Relaxed surfaces of Y2Hf2N3 (R-3m)

Miller indices refer to the conventional cell with roughly a = 3.4 Å, c = 32.0 Å. A slab's termination, or an adsorbate's site, needn't be the most stable one. Unless it was free, the lattice is the bulk crystal's, which may come from another functional.

A (0 1 -1 14) slab (12 Hf, 18 N and 12 Y atoms, net moment 0.9 μB), relaxed in r2SCAN:
42
Lattice="3.3329 0 0 0 17.3227 0 0 0 25.8257" pbc="T T F"
Y 0 8.651 7.773
Hf 1.666 17.176 8.062
N 1.666 10.123 8.28
N 0 16.256 8.73
Y 0 11.73 8.939
Hf 1.666 2.743 9.049
N 0 4.095 9.197
Y 1.666 5.982 9.557
N 1.666 13.346 9.692
N 0 7.647 9.854
Hf 0 14.699 10.088
Y 1.666 9.318 10.563
Hf 0 0.518 10.68
N 1.666 2.111 11.091
N 0 10.997 11.149
Y 0 3.779 11.588
Hf 1.666 12.396 11.698
N 1.666 5.457 11.859
Y 0 7.092 12.374
Hf 1.666 15.853 12.598
N 1.666 8.723 12.903
N 0 17.292 12.923
Hf 0 10.161 13.228
Y 1.666 1.6 13.451
N 0 3.235 13.966
Hf 0 13.619 14.127
Y 1.666 4.913 14.238
N 0 6.581 14.735
N 1.666 15.017 14.677
Hf 1.666 8.174 15.146
Y 0 16.696 15.263
Hf 1.666 11.316 15.737
N 1.666 1.045 15.972
N 0 12.669 16.133
Y 0 2.71 16.268
N 1.666 4.597 16.628
Hf 0 5.949 16.777
Y 1.666 14.285 16.886
N 1.666 9.759 17.095
N 0 15.891 17.546
Hf 0 8.839 17.764
Y 1.666 0.041 18.053

A (0 1 -1 17) slab (14 Hf, 21 N and 14 Y atoms, net moment 1.3 μB), relaxed in r2SCAN:
49
Lattice="3.3329 0 0 1.6665 19.6511 0 0 0 26.1707" pbc="T T F"
Y 3.333 11.651 7.54
Hf 1.666 5.59 8.211
N 1.666 13.059 8.192
N 3.333 6.893 8.473
Hf 3.333 0.475 8.67
Y 1.666 8.812 9.049
Y 3.333 14.599 9.017
N 3.333 19.134 9.222
N 3.333 10.422 9.508
Hf 3.333 3.217 9.921
N 1.666 16.142 9.931
N 1.666 4.708 10.1
Y 1.666 12.033 10.385
Hf 3.333 17.456 10.445
Y 3.333 6.424 10.861
N 3.333 13.648 11.139
N 1.666 8.039 11.264
Hf 1.666 0.904 11.355
Hf 1.666 14.984 11.822
N 3.333 2.424 11.909
Y 3.333 9.63 11.965
Y 1.666 4.043 12.549
N 1.666 11.201 12.646
N 3.333 5.668 13.085
Hf 3.333 12.604 13.118
Hf 1.666 18.383 13.053
N 1.666 0.135 13.524
Y 1.666 7.294 13.622
Y 3.333 1.706 14.206
N 3.333 8.913 14.261
Hf 3.333 16.004 14.349
Hf 1.666 10.433 14.816
N 1.666 3.297 14.906
N 1.666 17.34 15.032
Y 3.333 4.913 15.309
Hf 1.666 13.531 15.726
Y 3.333 18.954 15.786
N 1.666 6.628 16.071
Hf 3.333 8.119 16.25
N 3.333 14.846 16.24
N 3.333 0.914 16.663
N 1.666 11.853 16.949
Y 1.666 2.525 17.121
Y 1.666 16.389 17.154
Hf 3.333 10.861 17.501
N 3.333 4.443 17.698
Hf 1.666 5.747 17.96
N 3.333 17.928 17.978
Y 1.666 19.337 18.631

A (0 1 -1 11) slab (10 Hf, 15 N and 10 Y atoms, net moment 1.7 μB), relaxed in r2SCAN:
35
Lattice="3.3329 0 0 1.6665 15.1871 0 0 0 25.1566" pbc="T T F"
Hf 1.666 5.329 7.773
N 3.333 6.637 7.795
Y 1.666 8.68 8.117
N 3.333 10.262 8.381
Y 1.666 11.956 8.826
N 3.333 13.706 9.322
N 1.666 4.732 9.758
Hf 1.666 14.986 9.793
Hf 3.333 3.151 9.857
Y 3.333 6.561 10.245
N 1.666 8.184 10.366
Y 3.333 9.876 10.783
N 1.666 11.544 11.134
Hf 3.333 13.011 11.505
Hf 1.666 1.443 11.83
N 3.333 2.96 11.985
Y 1.666 4.58 12.307
N 3.333 6.237 12.578
Y 1.666 7.894 12.85
N 3.333 9.515 13.171
Hf 1.666 11.031 13.327
Hf 1.666 14.651 13.651
N 1.666 0.931 14.023
Y 3.333 2.598 14.374
N 1.666 4.291 14.791
Y 3.333 5.913 14.912
Hf 3.333 9.323 15.3
N 1.666 7.742 15.398
Hf 3.333 12.675 15.363
N 1.666 13.956 15.835
Y 1.666 0.518 16.331
N 3.333 2.212 16.776
Y 1.666 3.794 17.039
N 3.333 5.837 17.362
Hf 1.666 7.145 17.384

A (0 1 -1 20) slab (16 Hf, 24 N and 16 Y atoms, net moment 0.4 μB), relaxed in r2SCAN with the first 20 atoms held:
56
Lattice="3.3329 0 0 0 22.1115 0 0 0 26.7496" pbc="T T F"
N 0 12.188 11.446
Y 1.666 2.504 11.916
Hf 0 19.1 11.938
Y 0 8.074 11.99
Hf 1.666 13.589 11.968
N 1.666 20.501 12.46
N 0 4.033 12.664
N 1.666 9.676 12.867
Y 0 22.103 13.337
Y 1.666 5.562 13.412
Hf 0 11.077 13.389
Hf 1.666 16.588 13.36
N 0 17.989 13.882
N 1.666 1.521 14.086
N 0 7.164 14.289
Y 0 3.05 14.834
Hf 1.666 8.565 14.811
Hf 0 14.076 14.782
Y 1.666 19.591 14.759
N 1.666 15.477 15.304
Y 0 10.318 7.699
Hf 1.666 4.402 7.826
N 0 5.695 8.246
N 1.666 11.676 8.399
Y 1.666 7.501 9.018
Hf 0 1.938 9.096
Y 0 13.176 9.249
Hf 1.666 18.846 9.154
N 0 17.747 9.392
N 0 9.061 9.635
N 1.666 3.38 9.66
N 1.666 14.743 10.048
Y 0 4.999 10.545
Y 1.666 10.61 10.6
Hf 0 16.045 10.574
Hf 1.666 21.57 10.584
N 0 0.892 11.024
N 1.666 6.571 11.162
N 0 21.094 15.588
N 1.666 4.661 15.725
Y 0 17.055 16.15
Y 1.666 0.555 16.204
Hf 0 6.095 16.166
Hf 1.666 11.62 16.176
N 0 12.922 16.701
N 0 2.174 17.09
N 1.666 18.604 17.115
N 1.666 9.918 17.358
Y 1.666 14.489 17.501
Hf 0 8.819 17.596
Hf 1.666 3.616 17.654
Y 0 20.164 17.732
N 0 15.989 18.351
N 1.666 21.97 18.503
Hf 0 1.152 18.923
Y 1.666 17.347 19.05

A (1 0 -1 22) slab (16 Hf, 24 N and 16 Y atoms, net moment 1.9 μB), relaxed in r2SCAN:
56
Lattice="3.3329 0 0 0 23.8049 0 0 0 25.4496" pbc="T T F"
Y 1.666 12.912 7.577
Hf 0 1.06 8.005
N 1.666 10.807 8.207
Y 1.666 8.605 8.415
Hf 0 20.638 8.521
N 0 2.964 8.634
N 0 18.668 8.715
Y 0 16.046 8.758
N 0 13.485 9.044
Hf 1.666 3.926 9.29
N 1.666 6.009 9.475
Y 0 11.091 9.73
N 1.666 21.007 9.883
Hf 1.666 23.263 9.956
N 0 8.744 10.192
N 1.666 16.139 10.346
Y 1.666 18.536 10.284
Hf 0 6.608 10.526
Y 1.666 13.762 10.859
Hf 0 1.897 11.215
N 1.666 11.403 11.507
N 0 23.476 11.526
Hf 1.666 9.179 11.792
Y 0 21.085 11.793
N 0 18.697 12.02
Y 0 16.293 12.234
Hf 1.666 4.351 12.533
N 0 13.934 12.623
N 1.666 2.171 12.826
Hf 0 11.754 12.916
Y 1.666 23.617 13.215
N 1.666 21.213 13.43
Hf 0 6.927 13.658
Y 1.666 18.826 13.657
N 0 4.702 13.943
N 1.666 16.435 13.924
Hf 1.666 14.208 14.235
Y 0 2.343 14.59
Hf 1.666 9.497 14.923
N 0 23.771 15.104
Y 0 21.374 15.166
N 1.666 7.361 15.258
Hf 0 16.647 15.493
N 0 18.903 15.567
Y 1.666 5.015 15.719
N 0 10.096 15.975
Hf 0 12.18 16.16
N 1.666 2.62 16.405
Y 1.666 0.059 16.691
N 1.666 21.242 16.734
N 1.666 13.141 16.815
Hf 1.666 19.273 16.928
Y 0 7.501 17.034
N 0 5.298 17.242
Hf 1.666 15.045 17.445
Y 0 3.193 17.872

A (0 1 -1 20) slab (16 Hf, 24 N and 16 Y atoms, net moment 5.3 μB), relaxed in r2SCAN:
56
Lattice="3.3329 0 0 0 22.1115 0 0 0 29.5478" pbc="T T F"
Hf 0 13.992 7.768
N 1.666 15.25 8.146
Hf 1.666 11.347 9.063
Y 0 17.139 9.05
N 0 12.891 9.514
N 1.666 18.583 9.77
Hf 0 9.006 10.454
Y 1.666 14.481 10.473
Y 0 20.081 10.698
N 1.666 10.374 11.023
N 0 16.015 11.053
N 1.666 21.608 11.718
Y 0 11.943 11.829
Hf 1.666 6.548 11.937
Y 1.666 17.508 11.939
Hf 0 0.595 12.537
N 0 7.891 12.458
N 1.666 13.478 12.572
N 0 19.006 12.769
Y 1.666 9.516 13.296
Y 0 14.992 13.336
Hf 0 3.998 13.437
Hf 1.666 20.295 13.59
N 1.666 5.456 13.834
N 0 11.052 14.051
N 1.666 16.464 14.121
Hf 0 17.871 14.688
Y 0 7.075 14.77
Y 1.666 12.559 14.778
Hf 1.666 1.763 14.86
N 0 3.17 15.427
N 1.666 8.582 15.497
N 0 14.178 15.714
Hf 0 21.45 15.958
Hf 1.666 15.636 16.111
Y 1.666 4.642 16.211
Y 0 10.118 16.252
N 1.666 0.628 16.778
N 0 6.156 16.975
Hf 1.666 19.039 17.011
N 1.666 11.743 17.09
Y 0 2.126 17.609
Hf 0 13.086 17.611
Y 1.666 7.691 17.719
N 0 20.137 17.83
N 1.666 3.619 18.495
N 0 9.26 18.525
Y 1.666 21.665 18.849
Y 0 5.153 19.075
Hf 1.666 10.628 19.094
N 0 1.051 19.778
N 1.666 6.743 20.034
Y 1.666 2.495 20.498
Hf 0 8.287 20.485
N 0 4.384 21.402
Hf 1.666 5.641 21.779

A (0 1 -1 23) slab (18 Hf, 27 N and 18 Y atoms, net moment 4.6 μB), relaxed in r2SCAN:
63
Lattice="3.3329 0 0 1.6665 24.6644 0 0 0 30.3077" pbc="T T F"
Hf 3.333 12.522 7.764
N 1.666 13.757 8.215
Hf 1.666 9.814 8.903
Y 3.333 15.588 9.228
N 3.333 11.314 9.448
N 1.666 16.989 10.032
Hf 3.333 7.358 10.162
Y 1.666 12.852 10.492
N 1.666 8.704 10.785
Y 3.333 18.431 11.044
N 3.333 14.349 11.163
Hf 1.666 4.789 11.487
Y 3.333 10.234 11.707
N 3.333 6.183 12.067
Y 1.666 15.789 12.134
N 1.666 19.897 12.154
N 1.666 11.721 12.527
Hf 3.333 2.31 12.752
Y 1.666 7.715 13.015
Hf 3.333 20.953 13.028
N 3.333 17.239 13.052
N 1.666 3.609 13.382
Y 3.333 13.191 13.378
N 3.333 9.215 13.861
Hf 1.666 18.479 13.942
Hf 3.333 24.315 14.125
N 1.666 14.617 14.247
Y 3.333 5.183 14.323
N 3.333 1.08 14.6
Y 1.666 10.68 14.688
Hf 3.333 15.989 14.899
N 1.666 6.662 15.154
Hf 1.666 21.999 15.409
Y 1.666 2.643 15.62
N 3.333 12.243 15.708
Y 3.333 8.14 15.985
N 3.333 23.371 16.061
Hf 1.666 13.672 16.182
N 3.333 4.108 16.447
Hf 3.333 19.509 16.366
Y 3.333 0.132 16.93
N 1.666 9.714 16.926
Y 1.666 5.608 17.292
Hf 1.666 17.034 17.279
N 1.666 20.748 17.256
Hf 3.333 11.013 17.556
N 1.666 1.602 17.781
N 3.333 7.14 18.241
N 3.333 18.09 18.154
Y 3.333 22.199 18.174
Y 3.333 3.089 18.601
Hf 1.666 8.534 18.82
N 1.666 23.638 19.145
Y 1.666 19.557 19.264
N 1.666 4.619 19.523
Y 1.666 0.472 19.816
Hf 3.333 5.965 20.146
N 3.333 20.998 20.276
N 3.333 2.009 20.86
Y 1.666 22.4 21.08
Hf 1.666 3.509 21.405
N 3.333 24.23 22.093
Hf 3.333 0.801 22.543
